Relaxed structures from a DFT study of Cl substituting for Al at the Σ9 (221)[1-10] symmetric tilt grain boundary in CsCl-type NiAl

They can include metastable forms and reference structures, such as a clean host or a free molecule. Learned potentials proposed many of the starting structures, and made any amorphous part.

A bicrystal and its third vector (Al83ClNi84), relaxed in r2SCAN:
168
Lattice="6.075 6.075 0.0007 -6.075 6.075 0.0006 0.0002 0.003 27.7723" pbc="T T T"
Al -4.053 4.293 0.308
Al -0.003 4.291 0.308
Al 4.048 4.292 0.31
Ni -0.003 2.108 1.282
Ni -4.053 6.522 1.348
Ni -0.003 6.519 1.34
Ni 4.048 6.521 1.343
Ni -2.027 8.183 1.282
Ni 2.022 8.184 1.28
Al -2.028 5.588 2.284
Al 2.021 5.59 2.282
Al -0.003 11.661 2.283
Al -2.027 2.743 2.74
Al 2.022 2.741 2.742
Ni -4.053 4.209 2.738
Ni -0.002 4.209 2.736
Ni 4.046 4.209 2.738
Al -0.005 8.817 2.74
Ni -0.003 1.59 3.658
Ni -2.031 7.669 3.659
Ni 2.022 7.675 3.657
Al -4.052 6.263 4.011
Al -0.003 6.268 4.004
Al 4.044 6.266 4.004
Ni -2.026 4.812 4.533
Ni 2.021 4.81 4.528
Ni -0.006 10.891 4.535
Al -0.003 3.523 5.033
Al -2.029 9.6 5.036
Al 2.02 9.605 5.038
Ni -2.03 2.17 5.435
Ni 2.022 2.166 5.44
Ni -0.005 8.248 5.434
Al 2.019 6.886 5.949
Al -0.005 0.808 5.955
Al -2.029 6.881 5.956
Ni -4.057 5.548 6.421
Ni -0.002 5.543 6.402
Ni 4.042 5.547 6.406
Al -2.032 4.192 6.914
Al 2.021 4.188 6.908
Al -0.007 10.269 6.919
Ni -0.004 2.836 7.393
Ni -2.029 8.912 7.395
Ni 2.016 8.919 7.395
Al -4.055 7.575 7.849
Al -0.008 7.571 7.839
Al 4.044 7.578 7.838
Ni -0.004 0.157 8.368
Ni -2.036 6.213 8.37
Ni 2.019 6.21 8.351
Al -4.064 4.877 8.814
Al -0.009 4.866 8.781
Al 4.049 4.869 8.795
Ni -2.035 3.565 9.306
Ni 2.015 3.56 9.299
Ni -0.01 9.624 9.306
Al 2.017 8.208 9.744
Al -0.006 2.152 9.778
Al -2.035 8.212 9.757
Ni -0.012 6.837 10.166
Ni -4.061 6.887 10.191
Ni 4.056 6.863 10.153
Al -2.057 5.579 10.895
Al 2.036 5.586 10.854
Al -0.006 11.661 10.881
Ni 4.058 4.105 11.112
Ni -0.012 4.156 11.103
Ni 1.985 10.155 11.125
Al -2.002 2.81 11.629
Al 1.991 2.857 11.649
Al -0.029 8.818 11.635
Ni 2.081 7.745 12.148
Ni -2.114 7.763 12.204
Ni 0.01 1.724 12.317
Ni -4.058 6.163 12.496
Ni -0.008 6.222 12.502
Ni 4.055 6.188 12.475
Al 2.159 9.938 13.539
Al -0.019 3.837 13.595
Al 2.035 5.7 13.598
Al -2.082 9.866 13.574
Al -0.003 11.825 13.632
Al -2.004 5.825 13.684
Al -4.068 7.861 14.188
Al 4.13 7.865 14.178
Cl 0.521 8.162 14.467
Ni -2.071 3.958 15.165
Ni 2.03 3.973 15.174
Ni -4.071 5.62 15.226
Ni 4.051 5.638 15.181
Ni -0.067 10.121 15.228
Ni -0.043 5.526 15.347
Al -0.01 0.484 16.175
Al 2.056 6.476 16.199
Al -2.062 6.566 16.198
Al -0.017 3.316 16.643
Ni -4.072 7.948 16.635
Ni 4.032 7.927 16.617
Ni -0.006 7.95 16.651
Al -2.053 9.437 16.702
Al 2.068 9.459 16.785
Ni -1.985 4.513 17.562
Ni 1.994 4.458 17.579
Ni 0.01 10.603 17.597
Al -4.044 5.919 17.935
Al 0.006 5.906 17.929
Al 4.041 5.897 17.928
Ni -0.013 1.26 18.434
Ni -2.015 7.373 18.429
Ni 2.023 7.368 18.409
Al -2.026 2.566 18.929
Al 0.006 8.649 18.947
Al 2.021 2.544 18.955
Ni -2.031 9.998 19.347
Ni -0.002 3.905 19.352
Ni 2.037 10.015 19.366
Al -2.017 5.292 19.861
Al 2.02 5.283 19.861
Al -0.002 11.358 19.883
Ni -4.051 6.611 20.343
Ni 0.002 6.626 20.322
Ni 4.047 6.62 20.314
Al -0.002 1.893 20.823
Al -2.024 7.977 20.821
Al 2.025 7.976 20.811
Ni 2.022 3.25 21.313
Ni -2.022 3.255 21.297
Ni 0 9.33 21.32
Al 0 4.594 21.75
Al -4.047 4.59 21.761
Al 4.046 4.593 21.75
Ni -2.024 5.954 22.274
Ni 2.024 5.954 22.269
Ni 0.001 12.022 22.287
Al -4.05 7.299 22.709
Al 0 7.3 22.702
Al 4.049 7.301 22.695
Ni -0.001 2.544 23.211
Ni -2.026 8.618 23.215
Ni 2.025 8.614 23.212
Al -2.024 3.958 23.684
Al 2.023 3.962 23.688
Al -0.001 10.032 23.694
Ni -4.047 5.307 24.074
Ni -0.004 5.315 24.07
Ni 4.051 5.316 24.064
Al 0.001 0.503 24.793
Al -2.027 6.578 24.793
Al 2.024 6.576 24.79
Ni -4.05 8.049 25.007
Ni -0.003 8.043 25.007
Ni 4.05 8.044 25.001
Al -0.003 3.28 25.553
Al 2.024 9.348 25.557
Al -2.026 9.358 25.556
Ni -2.029 4.372 26.207
Ni 2.022 4.372 26.213
Ni 0.002 10.446 26.212
Ni -4.052 5.978 26.382
Ni -0.002 5.975 26.381
Ni 4.049 5.973 26.379
Al -0.003 0.334 27.535
Al -2.028 2.274 27.489
Al 2.024 2.274 27.492
Al -2.027 6.407 27.536
Al 2.024 6.41 27.533
Al -0.003 8.349 27.492
